Relaxed crystal structures

Sc2UO6 (P42/mnm), relaxed in HSE06:
{"group": "P4_2/mnm", "cell": {"a": 4.859, "c": 9.744}, "sites": [["Sc", "4e", 0, 0, 0.3357], ["U", "2a", 0, 0, 0], ["O", "4f", 0.3045, 0.3045, 0], ["O", "8j", 0.3104, 0.3104, 0.3371]]}
